Relaxed point defects in C (Immm)

Each is one defect in a periodic cell, named by the atoms that it adds and removes. Nearby atoms may have rearranged, and its site needn't be the most stable one. Unless it was free, the lattice is the bulk crystal's, which may come from another functional.

B in place of one C atom (BC239, charge -1), relaxed in r2SCAN+rVV10:
240
Lattice="-9.0028 9.1036 0 9.0028 9.1036 0 0 0 -15.0031" pbc="T T T"
C -3.699 3.762 -14.994
C 3.699 3.761 -14.991
C 3.709 5.359 -15
C -3.716 12.841 -15
C 3.717 12.839 -15.001
C -3.709 14.439 -14.988
C 3.709 14.437 -14.989
C -2.277 7.166 -14.277
C 2.277 7.166 -14.275
C -2.276 11.036 -14.276
C 2.277 11.035 -14.276
B 0 0.737 -14.15
C -6.72 7.113 -14.237
C 6.722 7.114 -14.237
C 0 8.312 -14.224
C 0 9.889 -14.226
C -6.712 11.069 -14.22
C 6.711 11.069 -14.223
C 0.001 17.285 -14.188
C -3.009 3.128 -13.816
C 3.008 3.128 -13.813
C -3.013 6.024 -13.836
C 3.013 6.025 -13.833
C -3.016 12.176 -13.835
C 3.016 12.175 -13.835
C -3.014 15.075 -13.808
C 3.016 15.075 -13.808
C -1.175 7.619 -13.573
C 1.174 7.62 -13.572
C -1.174 10.582 -13.574
C 1.174 10.582 -13.574
C -1.215 1.495 -13.49
C 1.214 1.494 -13.487
C -1.152 16.622 -13.549
C 1.154 16.622 -13.548
C -2.59 3.849 -12.714
C 2.588 3.849 -12.711
C -2.585 5.317 -12.73
C 2.584 5.317 -12.728
C -2.588 12.881 -12.727
C 2.588 12.88 -12.727
C -2.596 14.349 -12.704
C 2.598 14.348 -12.705
C -0.724 6.879 -12.45
C -0.723 11.321 -12.451
C 0.723 11.321 -12.451
C -0.731 2.283 -12.401
C 0.728 2.284 -12.401
C 0.722 6.88 -12.45
C -0.719 15.889 -12.412
C 0.721 15.888 -12.412
C -1.421 3.428 -11.994
C 1.418 3.428 -11.993
C -1.42 5.751 -12.017
C 1.418 5.751 -12.016
C -1.421 12.447 -12.015
C 1.421 12.446 -12.015
C -1.429 14.766 -11.985
C 1.431 14.764 -11.985
C -0.697 4.594 -11.559
C 0.694 4.594 -11.558
C -0.697 13.602 -11.552
C 0.697 13.602 -11.552
C -5.197 9.103 -10.926
C -3.807 9.102 -10.926
C 3.809 9.102 -10.926
C 5.199 9.102 -10.926
C -5.921 7.938 -10.481
C -3.085 7.938 -10.478
C 3.086 7.939 -10.479
C 5.922 7.938 -10.481
C -5.92 10.267 -10.481
C -3.085 10.265 -10.478
C 3.086 10.266 -10.479
C 5.922 10.266 -10.48
C -5.225 6.804 -10.058
C -3.781 6.805 -10.056
C 3.78 6.805 -10.057
C 5.225 6.804 -10.057
C -5.225 11.401 -10.059
C -3.78 11.4 -10.056
C 3.782 11.4 -10.057
C 5.226 11.401 -10.058
C -7.085 8.368 -9.765
C -1.921 8.367 -9.763
C 1.921 8.368 -9.764
C 7.085 8.367 -9.765
C -7.084 9.838 -9.766
C -1.921 9.837 -9.763
C 1.921 9.838 -9.764
C 7.085 9.838 -9.764
C -5.675 6.049 -8.941
C 3.33 6.05 -8.941
C 5.675 6.05 -8.94
C -3.33 6.05 -8.94
C -5.675 12.156 -8.942
C -3.33 12.154 -8.94
C 3.33 12.155 -8.941
C 5.675 12.155 -8.941
C -7.51 7.648 -8.667
C -1.495 7.648 -8.665
C 1.494 7.648 -8.667
C 7.509 7.648 -8.665
C -7.51 10.557 -8.667
C -1.494 10.557 -8.665
C 1.494 10.557 -8.666
C 7.51 10.557 -8.665
C -4.502 5.343 -8.294
C 4.502 5.343 -8.294
C -4.502 12.861 -8.294
C 4.502 12.861 -8.293
C -2.228 2.6 -8.232
C 2.228 2.6 -8.234
C -2.229 6.501 -8.232
C 2.229 6.501 -8.234
C -2.229 11.703 -8.232
C 2.23 11.704 -8.234
C -2.228 15.605 -8.232
C 2.228 15.605 -8.234
C 0.793 0.801 -7.497
C -8.209 8.302 -7.498
C -0.794 8.3 -7.497
C 0.794 8.302 -7.498
C 8.21 8.301 -7.497
C -0.794 9.903 -7.497
C 0.793 9.904 -7.498
C 8.209 9.903 -7.497
C -2.228 2.6 -6.761
C 2.228 2.6 -6.763
C -2.23 6.501 -6.761
C 2.229 6.501 -6.763
C -2.229 11.703 -6.761
C 2.229 11.704 -6.763
C -2.229 15.605 -6.761
C 2.228 15.605 -6.762
C -4.502 5.343 -6.701
C 4.502 5.343 -6.701
C -4.502 12.861 -6.701
C 4.502 12.861 -6.701
C -7.51 7.648 -6.329
C -1.494 7.648 -6.328
C 1.494 7.648 -6.33
C 7.51 7.648 -6.328
C -7.509 10.556 -6.329
C -1.494 10.557 -6.328
C 1.495 10.557 -6.33
C 7.51 10.557 -6.328
C -5.675 6.05 -6.054
C -3.33 6.049 -6.053
C 5.674 6.049 -6.053
C 3.33 6.05 -6.055
C -5.675 12.155 -6.054
C -3.33 12.155 -6.054
C 3.329 12.155 -6.054
C 5.675 12.156 -6.053
C -7.085 8.367 -5.23
C -1.921 8.367 -5.23
C 1.92 8.367 -5.231
C 7.084 8.367 -5.229
C -7.084 9.838 -5.23
C -1.92 9.837 -5.23
C 1.92 9.837 -5.231
C 7.084 9.837 -5.229
C -5.225 6.804 -4.937
C -3.781 6.804 -4.937
C 3.779 6.804 -4.938
C 5.224 6.804 -4.937
C -5.225 11.401 -4.937
C -3.78 11.4 -4.937
C 3.78 11.4 -4.938
C 5.225 11.401 -4.937
C -5.921 7.938 -4.515
C -3.085 7.938 -4.515
C 3.084 7.939 -4.516
C 5.92 7.938 -4.514
C -5.921 10.267 -4.514
C -3.085 10.266 -4.515
C 3.084 10.266 -4.515
C 5.92 10.266 -4.514
C -5.198 9.103 -4.068
C -3.808 9.102 -4.069
C 3.807 9.102 -4.069
C 5.197 9.102 -4.068
C -0.694 4.548 -3.422
C 0.696 4.548 -3.422
C -0.695 13.658 -3.421
C 0.695 13.658 -3.421
C -1.417 3.387 -2.974
C 1.418 3.386 -2.973
C -1.418 5.713 -2.983
C 1.42 5.713 -2.982
C -1.42 12.492 -2.982
C 1.419 12.491 -2.983
C -1.419 14.819 -2.968
C 1.419 14.819 -2.968
C -0.722 6.849 -2.567
C 0.724 6.849 -2.567
C -0.723 11.356 -2.566
C 0.722 11.356 -2.566
C -0.722 2.253 -2.546
C 0.723 2.253 -2.545
C -0.722 15.95 -2.534
C 0.723 15.95 -2.534
C -2.581 3.813 -2.26
C 2.581 3.813 -2.257
C -2.582 5.284 -2.266
C 2.583 5.283 -2.263
C -2.586 12.916 -2.265
C 2.585 12.915 -2.266
C -2.585 14.386 -2.258
C 2.586 14.385 -2.258
C -1.174 7.607 -1.455
C 1.175 7.607 -1.454
C -1.175 10.597 -1.454
C 1.174 10.597 -1.454
C -1.171 1.485 -1.432
C 1.171 1.485 -1.43
C -1.173 16.696 -1.41
C 1.173 16.695 -1.41
C -2.997 3.097 -1.152
C -3.011 6.011 -1.173
C 3.012 6.011 -1.169
C -3.015 12.192 -1.17
C 3.013 12.191 -1.17
C 3.007 15.093 -1.15
C 2.995 3.097 -1.149
C -3.006 15.094 -1.15
C 0 0.775 -0.817
C 0 8.31 -0.809
C 0 9.894 -0.81
C 0.001 17.403 -0.756
C -6.732 7.127 -0.706
C 6.733 7.128 -0.705
C -2.275 7.16 -0.744
C 2.276 7.159 -0.742
C -2.276 11.044 -0.744
C 2.276 11.043 -0.744
C -6.734 11.054 -0.703
C 6.733 11.054 -0.706
C -3.709 5.36 0

One interstitial H atom (C240H, charge +1), relaxed in r2SCAN+rVV10:
241
Lattice="-9.0028 9.1036 0 9.0028 9.1036 0 0 0 -15.0031" pbc="T T T"
C -3.708 5.343 -14.981
C 3.71 12.843 -14.977
C 5.3 12.845 -14.973
C 3.709 14.444 -14.977
C -2.274 7.148 -14.264
C 2.271 7.162 -14.286
C 6.727 7.151 -14.262
C 2.266 11.043 -14.256
C -6.722 11.123 -14.287
C -2.28 11.052 -14.28
C 0.021 0.766 -14.17
C -6.735 7.132 -14.246
C -0.004 8.31 -14.218
C -0.009 9.894 -14.214
C 6.757 11.06 -14.238
C -0.007 17.397 -14.191
C 3.004 6.014 -13.855
C -2.986 3.101 -13.807
C 3.021 3.126 -13.847
C -3.007 6.005 -13.82
C -3.015 12.198 -13.845
C 3.004 12.186 -13.814
C -3.012 15.108 -13.834
C 3.005 15.092 -13.808
C -1.17 7.602 -13.564
C 1.169 7.606 -13.576
C -1.184 10.596 -13.568
C 1.162 10.592 -13.554
C -1.131 1.516 -13.542
C -1.18 16.697 -13.546
C 1.161 16.68 -13.544
C 1.278 1.335 -13.43
H -7.199 9.599 -12.93
C -2.568 3.828 -12.707
C 2.577 3.849 -12.743
C -2.581 5.298 -12.714
C 2.585 5.303 -12.739
C -2.595 12.913 -12.741
C 2.572 12.901 -12.714
C -2.594 14.382 -12.736
C 2.572 14.372 -12.713
C -0.691 2.275 -12.425
C 0.726 2.281 -12.396
C -0.721 6.863 -12.436
C 0.723 6.859 -12.444
C -0.738 11.346 -12.446
C 0.707 11.342 -12.437
C -0.735 15.94 -12.428
C 0.709 15.931 -12.427
C -1.405 3.409 -11.992
C 1.411 3.409 -12
C -1.418 5.735 -12.001
C 1.421 5.735 -12.018
C -1.435 12.479 -12.021
C 1.403 12.473 -12.006
C -1.434 14.806 -12.011
C 1.404 14.799 -12.001
C 0.697 4.575 -11.56
C -0.713 13.64 -11.566
C 0.678 13.636 -11.561
C -0.694 4.573 -11.547
C -5.204 9.088 -10.924
C -3.814 9.088 -10.924
C 3.802 9.097 -10.927
C 5.193 9.097 -10.927
C -5.929 7.924 -10.479
C -3.092 7.925 -10.478
C 3.078 7.933 -10.483
C 5.915 7.932 -10.48
C -5.929 10.254 -10.482
C -3.092 10.255 -10.482
C 3.078 10.261 -10.481
C 5.917 10.261 -10.48
C -5.233 6.79 -10.054
C -3.788 6.792 -10.053
C 3.773 6.798 -10.06
C 5.218 6.797 -10.059
C -5.234 11.392 -10.062
C -3.788 11.389 -10.061
C 3.774 11.394 -10.055
C 5.219 11.394 -10.054
C -7.094 8.353 -9.764
C -1.927 8.356 -9.765
C 1.912 8.361 -9.769
C 7.078 8.359 -9.763
C -7.094 9.824 -9.766
C -1.927 9.826 -9.768
C 1.913 9.832 -9.768
C 7.08 9.83 -9.762
C -5.682 6.037 -8.935
C -3.337 6.038 -8.936
C 3.32 6.041 -8.946
C 5.666 6.041 -8.943
C -5.685 12.146 -8.944
C -3.34 12.145 -8.944
C 3.323 12.147 -8.938
C 5.667 12.146 -8.934
C -7.519 7.635 -8.663
C -1.502 7.639 -8.664
C 1.484 7.641 -8.671
C 7.501 7.639 -8.663
C -7.519 10.543 -8.666
C -1.502 10.547 -8.669
C 1.486 10.55 -8.668
C 7.503 10.547 -8.661
C -4.509 5.332 -8.288
C 4.492 5.334 -8.298
C -4.511 12.853 -8.298
C 4.495 12.851 -8.288
C -2.235 2.589 -8.226
C 2.219 2.588 -8.234
C -2.237 6.492 -8.229
C 2.218 6.493 -8.239
C -2.239 11.692 -8.236
C 2.222 11.695 -8.232
C -2.238 15.595 -8.233
C 2.22 15.593 -8.228
C -0.801 8.293 -7.498
C 0.785 8.293 -7.502
C -8.218 9.891 -7.496
C -0.802 9.895 -7.5
C 0.785 9.895 -7.501
C 8.201 9.892 -7.492
C -0.802 17.394 -7.494
C 0.785 17.392 -7.494
C -2.236 2.588 -6.755
C 2.22 2.589 -6.763
C -2.236 6.493 -6.758
C 2.217 6.491 -6.768
C -2.238 11.694 -6.766
C 2.22 11.693 -6.761
C -2.239 15.593 -6.761
C 2.221 15.594 -6.757
C -4.508 5.332 -6.696
C 4.491 5.332 -6.705
C -4.511 12.852 -6.705
C 4.494 12.851 -6.696
C -7.518 7.637 -6.325
C -1.499 7.641 -6.328
C 1.483 7.638 -6.334
C 7.5 7.636 -6.326
C -7.517 10.545 -6.329
C -1.501 10.549 -6.332
C 1.484 10.547 -6.331
C 7.502 10.545 -6.322
C 3.318 6.039 -6.06
C 5.663 6.038 -6.056
C -5.682 12.145 -6.057
C -3.338 12.147 -6.057
C 3.32 12.144 -6.051
C -5.68 6.041 -6.05
C -3.335 6.04 -6.049
C 5.665 12.144 -6.048
C -7.091 8.357 -5.227
C -1.924 8.361 -5.228
C 1.907 8.356 -5.234
C 7.074 8.354 -5.226
C -7.092 9.828 -5.228
C -1.924 9.832 -5.23
C 1.907 9.827 -5.231
C 7.075 9.825 -5.224
C -5.23 6.796 -4.934
C -3.785 6.796 -4.933
C 3.767 6.792 -4.942
C 5.212 6.791 -4.939
C -5.231 11.393 -4.939
C -3.786 11.394 -4.939
C 3.768 11.389 -4.934
C 5.213 11.388 -4.932
C -5.926 7.93 -4.512
C -3.088 7.932 -4.511
C 3.071 7.926 -4.517
C 5.908 7.924 -4.513
C -5.927 10.259 -4.514
C -3.088 10.261 -4.515
C 3.071 10.254 -4.513
C 5.909 10.253 -4.509
C -5.203 9.095 -4.067
C -3.812 9.096 -4.068
C 3.794 9.089 -4.068
C 5.184 9.089 -4.066
C -0.707 4.533 -3.407
C 0.689 4.538 -3.421
C -0.677 13.664 -3.426
C 0.713 13.661 -3.419
C -1.43 3.367 -2.962
C 1.411 3.386 -2.969
C -1.429 5.696 -2.972
C 1.411 5.71 -2.987
C -1.406 12.5 -2.989
C 1.431 12.494 -2.972
C -1.4 14.829 -2.981
C 1.435 14.822 -2.966
C -0.734 6.836 -2.557
C 0.712 6.842 -2.567
C -0.714 11.364 -2.565
C 0.731 11.361 -2.556
C -0.706 15.961 -2.551
C -0.73 2.239 -2.535
C 0.717 2.247 -2.537
C 0.739 15.958 -2.545
C 2.591 3.826 -2.269
C -2.592 5.268 -2.25
C 2.585 5.295 -2.282
C -2.573 12.929 -2.277
C -2.568 14.4 -2.271
C -2.592 3.797 -2.245
C 2.593 12.917 -2.249
C 2.594 14.387 -2.246
C 1.164 7.604 -1.457
C -1.173 10.607 -1.453
C -1.169 1.489 -1.409
C 1.159 1.52 -1.409
C -1.18 7.597 -1.446
C 1.174 10.603 -1.439
C -1.161 16.715 -1.435
C 1.185 16.708 -1.424
C 3.025 3.123 -1.176
C -3.014 5.991 -1.153
C 3.012 6.02 -1.186
C -3.006 12.209 -1.181
C -2.997 15.119 -1.173
C -3.007 3.086 -1.138
C 3.014 12.193 -1.15
C 3.015 15.102 -1.144
C 0.013 0.796 -0.758
C 2.273 7.164 -0.755
C -0.007 8.311 -0.807
C -0.004 9.896 -0.802
C 0.009 17.409 -0.776
C -6.722 7.145 -0.712
C -2.276 7.14 -0.73
C 6.738 7.158 -0.731
C 2.272 11.048 -0.724
C 6.739 11.046 -0.702
C -6.727 11.089 -0.71
C -2.275 11.059 -0.748
C 3.716 3.779 -0.014
C 3.715 5.37 -0.017
C -3.704 12.864 -0.011
C -3.7 14.464 -0.008

One interstitial H atom (C240H, atomic moments summing to 0.6 μB), relaxed in r2SCAN+rVV10:
241
Lattice="-9.0028 9.1036 0 9.0028 9.1036 0 0 0 -15.0031" pbc="T T T"
C -3.697 3.739 -14.972
C -3.703 5.342 -14.981
C 3.716 12.84 -14.979
C 3.714 14.442 -14.978
C -2.274 7.152 -14.262
C 2.279 7.168 -14.279
C 6.731 7.151 -14.261
C 2.269 11.044 -14.257
C -6.684 11.1 -14.265
C -2.279 11.054 -14.279
C 0.037 0.768 -14.165
C -6.731 7.129 -14.247
C -0.002 8.312 -14.214
C -0.008 9.895 -14.213
C 6.77 11.062 -14.234
C -0.004 17.398 -14.189
C -2.983 3.099 -13.802
C 3.027 3.126 -13.837
C -3.005 6.006 -13.818
C 3.021 6.029 -13.846
C -3.013 12.201 -13.845
C 3.007 12.186 -13.816
C -3.007 15.107 -13.835
C 3.008 15.089 -13.81
C -1.17 7.607 -13.559
C 1.178 7.619 -13.568
C -1.182 10.598 -13.569
C 1.163 10.594 -13.557
C -1.115 1.522 -13.539
C -1.176 16.697 -13.547
C 1.164 16.677 -13.546
C 1.301 1.314 -13.408
H -7.214 9.568 -12.897
C -2.563 3.827 -12.707
C 2.623 3.849 -12.714
C -2.576 5.297 -12.714
C 2.597 5.303 -12.741
C -2.593 12.913 -12.739
C 2.576 12.901 -12.715
C -2.592 14.383 -12.735
C 2.577 14.37 -12.713
C -0.673 2.286 -12.427
C 0.747 2.283 -12.392
C -0.716 6.863 -12.439
C 0.73 6.864 -12.449
C -0.736 11.346 -12.446
C 0.709 11.343 -12.438
C -0.732 15.938 -12.429
C 0.712 15.928 -12.428
C -1.395 3.412 -11.99
C 1.43 3.413 -12.001
C -1.411 5.734 -12.003
C 1.428 5.735 -12.027
C -1.433 12.479 -12.02
C 1.406 12.472 -12.007
C -1.431 14.806 -12.01
C 1.408 14.797 -12.002
C -0.686 4.574 -11.55
C 0.708 4.576 -11.569
C -0.71 13.639 -11.566
C 0.681 13.635 -11.56
C -5.205 9.089 -10.92
C -3.815 9.089 -10.923
C 3.805 9.096 -10.924
C 5.195 9.095 -10.923
C -5.928 7.925 -10.473
C -3.092 7.926 -10.476
C 3.08 7.932 -10.48
C 5.916 7.931 -10.477
C -5.929 10.253 -10.474
C -3.093 10.255 -10.48
C 3.081 10.26 -10.478
C 5.919 10.26 -10.477
C -5.232 6.791 -10.05
C -3.787 6.792 -10.051
C 3.775 6.797 -10.057
C 5.219 6.797 -10.055
C -5.234 11.39 -10.055
C -3.789 11.389 -10.057
C 3.777 11.393 -10.053
C 5.222 11.393 -10.052
C -7.092 8.354 -9.757
C -1.927 8.356 -9.763
C 1.915 8.361 -9.766
C 7.08 8.359 -9.76
C -7.093 9.824 -9.759
C -1.927 9.827 -9.765
C 1.916 9.831 -9.765
C 7.082 9.829 -9.76
C -5.681 6.037 -8.933
C -3.336 6.038 -8.935
C 3.322 6.041 -8.943
C 5.667 6.04 -8.939
C -5.684 12.144 -8.939
C -3.339 12.144 -8.941
C 3.326 12.146 -8.936
C 5.67 12.145 -8.933
C -7.518 7.634 -8.658
C -1.501 7.639 -8.663
C 1.487 7.64 -8.669
C 7.503 7.638 -8.66
C -7.518 10.544 -8.66
C -1.501 10.547 -8.667
C 1.488 10.549 -8.666
C 7.505 10.546 -8.658
C -4.507 5.332 -8.286
C 4.494 5.333 -8.294
C -4.51 12.852 -8.294
C 4.497 12.851 -8.287
C -2.233 2.589 -8.225
C 2.22 2.588 -8.229
C -2.235 6.491 -8.229
C 2.221 6.492 -8.236
C -2.238 11.693 -8.234
C 2.224 11.694 -8.231
C -2.236 15.595 -8.23
C 2.222 15.592 -8.225
C -0.8 8.293 -7.497
C 0.787 8.293 -7.5
C -8.216 9.891 -7.49
C -0.8 9.895 -7.498
C 0.787 9.895 -7.499
C 8.203 9.892 -7.489
C -0.801 17.393 -7.49
C 0.786 17.392 -7.49
C -2.235 2.588 -6.753
C 2.221 2.589 -6.758
C -2.233 6.492 -6.758
C 2.22 6.491 -6.765
C -2.236 11.694 -6.763
C 2.223 11.693 -6.759
C -2.237 15.593 -6.758
C 2.223 15.593 -6.753
C -4.506 5.332 -6.694
C 4.492 5.333 -6.702
C -4.51 12.852 -6.701
C 4.496 12.851 -6.694
C -7.515 7.637 -6.321
C -1.498 7.64 -6.327
C 1.485 7.639 -6.332
C 7.501 7.636 -6.323
C -7.516 10.546 -6.323
C -1.499 10.549 -6.33
C 1.486 10.547 -6.329
C 7.503 10.544 -6.32
C 3.319 6.039 -6.056
C 5.664 6.038 -6.053
C -5.681 12.145 -6.052
C -3.336 12.147 -6.055
C -5.677 6.04 -6.047
C -3.333 6.04 -6.049
C 3.322 12.144 -6.05
C 5.668 12.144 -6.046
C -7.088 8.358 -5.224
C -1.923 8.36 -5.228
C 1.91 8.357 -5.232
C 7.075 8.354 -5.224
C -7.089 9.828 -5.224
C -1.923 9.83 -5.229
C 1.91 9.827 -5.23
C 7.076 9.825 -5.222
C -5.227 6.796 -4.932
C -3.782 6.796 -4.932
C 3.769 6.793 -4.939
C 5.213 6.792 -4.936
C -5.229 11.392 -4.935
C -3.784 11.393 -4.937
C 3.771 11.388 -4.933
C 5.216 11.388 -4.931
C -5.922 7.93 -4.51
C -3.086 7.931 -4.511
C 3.073 7.927 -4.516
C 5.909 7.925 -4.511
C -5.924 10.258 -4.51
C -3.087 10.26 -4.513
C 3.074 10.254 -4.512
C 5.911 10.254 -4.507
C -5.199 9.095 -4.064
C -3.809 9.096 -4.066
C 3.796 9.09 -4.067
C 5.186 9.089 -4.065
C -0.7 4.534 -3.415
C 0.693 4.539 -3.418
C -0.677 13.664 -3.424
C 0.713 13.661 -3.418
C -1.415 3.37 -2.959
C 1.422 3.385 -2.975
C -1.424 5.697 -2.971
C 1.414 5.711 -2.982
C -1.406 12.501 -2.987
C 1.432 12.494 -2.971
C -1.4 14.829 -2.979
C 1.436 14.822 -2.966
C -0.731 6.837 -2.555
C 0.715 6.844 -2.561
C -0.714 11.364 -2.563
C 0.731 11.361 -2.555
C -0.709 2.243 -2.528
C 0.735 2.249 -2.534
C -0.704 15.961 -2.549
C 0.741 15.957 -2.543
C 2.595 3.827 -2.268
C 2.587 5.297 -2.275
C -2.572 12.93 -2.275
C -2.568 14.4 -2.27
C -2.579 3.798 -2.241
C -2.585 5.268 -2.248
C 2.595 12.917 -2.25
C 2.597 14.387 -2.248
C 1.167 7.606 -1.451
C -1.172 10.607 -1.452
C -1.148 1.496 -1.402
C 1.189 1.504 -1.413
C -1.18 7.597 -1.443
C 1.175 10.602 -1.439
C -1.158 16.715 -1.433
C 1.187 16.707 -1.422
C 3.02 3.127 -1.168
C -3.009 5.992 -1.152
C 3.016 6.023 -1.18
C -3.006 12.21 -1.179
C 3.017 12.193 -1.151
C -2.994 15.118 -1.17
C -2.996 3.084 -1.136
C 3.019 15.1 -1.145
C 0.029 0.795 -0.753
C -0.006 8.31 -0.802
C -0.004 9.896 -0.801
C 0.012 17.413 -0.775
C -6.72 7.143 -0.712
C -2.277 7.144 -0.727
C 2.274 7.165 -0.747
C 6.741 7.158 -0.73
C 2.274 11.048 -0.725
C 6.753 11.048 -0.698
C -6.724 11.094 -0.698
C -2.274 11.06 -0.747
C 3.713 3.784 -0.007
C 3.72 5.376 -0.011
C -3.705 12.865 -0.009
C -3.698 14.464 -0.007

N in place of one C atom (C119N, charge -1), loosely relaxed in r2SCAN+rVV10:
120
Lattice="4.5014 -4.5518 -7.5015 -4.5014 4.5518 -7.5015 9.0028 9.1036 0" pbc="T T T"
C 5.293 5.345 -14.988
C 2.296 1.998 -14.262
C 6.695 7.115 -14.208
C 3.024 3.13 -13.823
C 5.974 5.977 -13.792
C 1.123 1.663 -13.602
C 7.862 7.492 -13.536
C 6.423 3.771 -12.752
C 2.587 5.332 -12.755
C 2.601 3.865 -12.719
C 6.398 5.233 -12.689
C -0.712 2.331 -12.418
C 0.712 2.333 -12.42
C 8.288 6.776 -12.353
C 9.715 6.775 -12.353
C 1.436 3.454 -12
C 7.571 5.642 -11.97
C 8.303 4.47 -11.556
C 0.701 4.619 -11.57
C 3.802 -0.032 -10.939
C 5.198 9.166 -10.918
C 3.076 -1.19 -10.478
C 3.077 1.139 -10.51
C 5.916 1.137 -10.511
C 3.088 7.992 -10.502
C 5.921 7.99 -10.501
C 5.919 10.325 -10.452
C 3.776 2.276 -10.101
C 5.221 2.278 -10.104
C 3.782 6.848 -10.102
C 5.226 6.847 -10.102
C 1.909 -0.745 -9.773
C 1.912 0.722 -9.788
C 7.083 8.407 -9.775
C 7.086 9.876 -9.75
C 3.328 3.043 -8.992
C 5.672 3.046 -8.998
C 3.331 6.069 -9.001
C 5.677 6.07 -8.999
C 3.322 -3.044 -8.901
C 5.683 12.192 -8.87
C 1.484 -1.442 -8.662
C 1.485 1.449 -8.693
C 7.514 1.45 -8.7
C 1.492 7.666 -8.695
C 7.512 7.669 -8.69
C 7.507 10.567 -8.633
C 4.499 3.761 -8.36
C 4.503 5.351 -8.364
C 2.227 2.598 -8.278
C 6.773 2.601 -8.284
C 2.231 6.512 -8.284
C 6.772 6.515 -8.279
C -2.225 2.594 -8.169
C 11.223 6.529 -8.213
C 0.787 -0.785 -7.499
C 0.79 0.809 -7.511
C 8.211 0.807 -7.519
C 0.796 8.303 -7.513
C 8.207 8.302 -7.507
C 8.208 9.895 -7.48
N 4.5 -3.311 -6.789
C 2.23 2.615 -6.809
C 6.773 2.618 -6.814
C 4.5 3.765 -6.773
C 4.503 5.336 -6.778
C 2.232 6.488 -6.815
C 6.771 6.49 -6.81
C 11.208 6.551 -6.754
C -2.192 2.564 -6.706
C 4.503 12.472 -6.739
C 1.493 1.479 -6.356
C 7.51 1.48 -6.365
C 1.488 7.62 -6.358
C 7.513 7.621 -6.353
C 1.476 -1.422 -6.313
C 7.529 10.529 -6.288
C 3.377 -2.892 -6.097
C 3.334 3.072 -6.116
C 5.673 3.077 -6.115
C 3.331 6.022 -6.12
C 5.672 6.022 -6.116
C 5.641 12.047 -6.034
C 1.901 -0.687 -5.21
C 1.918 0.78 -5.246
C 7.079 8.325 -5.244
C 7.107 9.784 -5.182
C 3.783 2.341 -4.984
C 5.227 2.343 -4.983
C 3.779 6.751 -4.984
C 5.222 6.752 -4.982
C 3.069 -1.098 -4.495
C 3.084 1.221 -4.537
C 5.925 1.221 -4.539
C 3.083 7.872 -4.538
C 5.916 7.872 -4.535
C 5.928 10.193 -4.468
C 3.806 0.065 -4.067
C 5.196 9.022 -4.053
C 0.691 4.52 -3.438
C 8.311 4.614 -3.42
C 1.415 3.362 -2.977
C 7.592 5.772 -2.95
C -0.727 2.235 -2.536
C 0.716 2.238 -2.532
C 8.283 6.901 -2.502
C 9.727 6.902 -2.5
C 2.584 3.806 -2.277
C 6.425 3.855 -2.277
C 2.582 5.275 -2.291
C 6.424 5.324 -2.252
C 1.173 1.511 -1.399
C 7.825 7.636 -1.369
C 3.015 3.11 -1.169
C 6.001 6.014 -1.135
C -0.003 0.832 -0.706
C 2.28 1.978 -0.717
C 6.729 7.145 -0.671
C 9.003 8.322 -0.672
C 3.716 3.764 -0.005
